Relaxed surfaces of Mn13Si2I24 (P-3)

Miller indices refer to the conventional cell with roughly a = 14.8 Å, c = 6.8 Å. A slab's termination, or an adsorbate's site, needn't be the most stable one. Unless it was free, the lattice is the bulk crystal's, which may come from another functional.

A (0001) slab with H added as an adsorbate (1 H, 24 I, 13 Mn and 2 Si atoms, net moment 60 μB), relaxed in r2SCAN with the first 26 atoms held:
40
Lattice="14.7836 0 0 -7.3918 12.803 0 0 0 17.7018" pbc="T T F"
I 5.669 2.616 5.848
I 9.684 3.602 5.848
I 6.822 6.585 5.848
I 12.508 0.679 5.93
I 1.726 1.631 5.93
I 7.942 10.493 5.93
I -1.094 4.687 5.968
I 2.812 5.64 5.962
I -3.913 7.547 5.962
I 3.88 9.512 5.968
I -2.786 11.407 5.968
I 1.101 12.418 5.962
Si 0 8.535 6.542
Mn 7.919 2.076 7.539
Mn 5.23 4.907 7.539
Mn 9.026 5.82 7.539
Mn 0 0 7.601
Mn 4.009 0.948 7.586
Mn 11.958 2.998 7.586
Mn 1.184 3.946 7.616
Mn 6.208 8.857 7.586
Mn -4.566 9.805 7.616
Mn 3.383 11.855 7.616
Mn -1.634 6.983 7.663
Mn 2.162 7.896 7.663
Mn -0.527 10.727 7.663
Si 7.392 4.268 8.826
I 6.291 0.388 9.244
I 10.174 1.401 9.237
I 3.518 3.292 9.237
I 11.302 5.254 9.244
I 4.582 7.162 9.244
I 8.483 8.112 9.237
I -0.548 2.311 9.271
I 5.665 11.173 9.271
I -5.117 12.124 9.271
I 0.569 6.217 9.355
I -2.293 9.202 9.355
I 1.723 10.188 9.355
H 7.392 4.267 10.329

A (0001) slab (24 I, 13 Mn and 2 Si atoms, net moment 59 μB), relaxed in r2SCAN with the first 26 atoms held:
39
Lattice="14.7836 0 0 -7.3918 12.803 0 0 0 17.7018" pbc="T T F"
I 5.669 2.616 5.848
I 9.684 3.602 5.848
I 6.822 6.585 5.848
I 12.508 0.679 5.93
I 1.726 1.631 5.93
I 7.942 10.493 5.93
I -1.094 4.687 5.968
I 2.812 5.64 5.962
I -3.913 7.547 5.962
I 3.88 9.512 5.968
I -2.786 11.407 5.968
I 1.101 12.418 5.962
Si 0 8.535 6.542
Mn 7.919 2.076 7.539
Mn 5.23 4.907 7.539
Mn 9.026 5.82 7.539
Mn 0 0 7.601
Mn 4.009 0.948 7.586
Mn 11.958 2.998 7.586
Mn 1.184 3.946 7.616
Mn 6.208 8.857 7.586
Mn -4.566 9.805 7.616
Mn 3.383 11.855 7.616
Mn -1.634 6.983 7.663
Mn 2.162 7.896 7.663
Mn -0.527 10.727 7.663
Si 7.392 4.268 8.658
I 6.29 0.381 9.24
I 10.179 1.395 9.233
I 3.51 3.291 9.233
I 11.308 5.257 9.241
I 4.576 7.166 9.241
I 8.487 8.119 9.233
I -0.55 2.309 9.27
I 5.668 11.172 9.27
I -5.117 12.126 9.27
I 0.569 6.218 9.353
I -2.292 9.201 9.354
I 1.723 10.188 9.354

A (0001) slab (24 I, 13 Mn and 2 Si atoms, net moment 59 μB), relaxed in HSE06+D4 with the first 26 atoms held:
39
Lattice="14.7836 0 0 -7.3918 12.803 0 0 0 17.7018" pbc="T T F"
I 5.669 2.616 5.848
I 9.684 3.602 5.848
I 6.822 6.585 5.848
I 12.508 0.679 5.93
I 1.726 1.631 5.93
I 7.942 10.493 5.93
I -1.094 4.687 5.968
I 2.812 5.64 5.962
I -3.913 7.547 5.962
I 3.88 9.512 5.968
I -2.786 11.407 5.968
I 1.101 12.418 5.962
Si 0 8.535 6.542
Mn 7.919 2.076 7.539
Mn 5.23 4.907 7.539
Mn 9.026 5.82 7.539
Mn 0 0 7.601
Mn 4.009 0.948 7.586
Mn 11.958 2.998 7.586
Mn 1.184 3.946 7.616
Mn 6.208 8.857 7.586
Mn -4.566 9.805 7.616
Mn 3.383 11.855 7.616
Mn -1.634 6.983 7.663
Mn 2.162 7.896 7.663
Mn -0.527 10.727 7.663
Si 7.392 4.268 8.82
I 6.295 0.379 9.228
I 10.183 1.401 9.22
I 3.514 3.284 9.22
I 11.308 5.262 9.228
I 4.572 7.162 9.228
I 8.479 8.118 9.22
I -0.55 2.31 9.257
I 5.667 11.172 9.257
I -5.116 12.125 9.257
I 0.566 6.208 9.351
I -2.298 9.209 9.351
I 1.732 10.189 9.351

A (0001) slab with H added as an adsorbate (1 H, 24 I, 13 Mn and 2 Si atoms, net moment 60 μB), relaxed in HSE06+D4 with the first 26 atoms held:
40
Lattice="14.7836 0 0 -7.3918 12.803 0 0 0 17.7018" pbc="T T F"
I 5.669 2.616 5.848
I 9.684 3.602 5.848
I 6.822 6.585 5.848
I 12.508 0.679 5.93
I 1.726 1.631 5.93
I 7.942 10.493 5.93
I -1.094 4.687 5.968
I 2.812 5.64 5.962
I -3.913 7.547 5.962
I 3.88 9.512 5.968
I -2.786 11.407 5.968
I 1.101 12.418 5.962
Si 0 8.535 6.542
Mn 7.919 2.076 7.539
Mn 5.23 4.907 7.539
Mn 9.026 5.82 7.539
Mn 0 0 7.601
Mn 4.009 0.948 7.586
Mn 11.958 2.998 7.586
Mn 1.184 3.946 7.616
Mn 6.208 8.857 7.586
Mn -4.566 9.805 7.616
Mn 3.383 11.855 7.616
Mn -1.634 6.983 7.663
Mn 2.162 7.896 7.663
Mn -0.527 10.727 7.663
Si 7.392 4.268 8.921
I 6.294 0.383 9.232
I 10.18 1.402 9.225
I 3.516 3.287 9.225
I 11.305 5.259 9.232
I 4.576 7.162 9.232
I 8.479 8.116 9.225
I -0.549 2.311 9.258
I 5.665 11.173 9.258
I -5.116 12.124 9.258
I 0.567 6.21 9.351
I -2.298 9.207 9.351
I 1.731 10.189 9.351
H 7.392 4.267 10.423
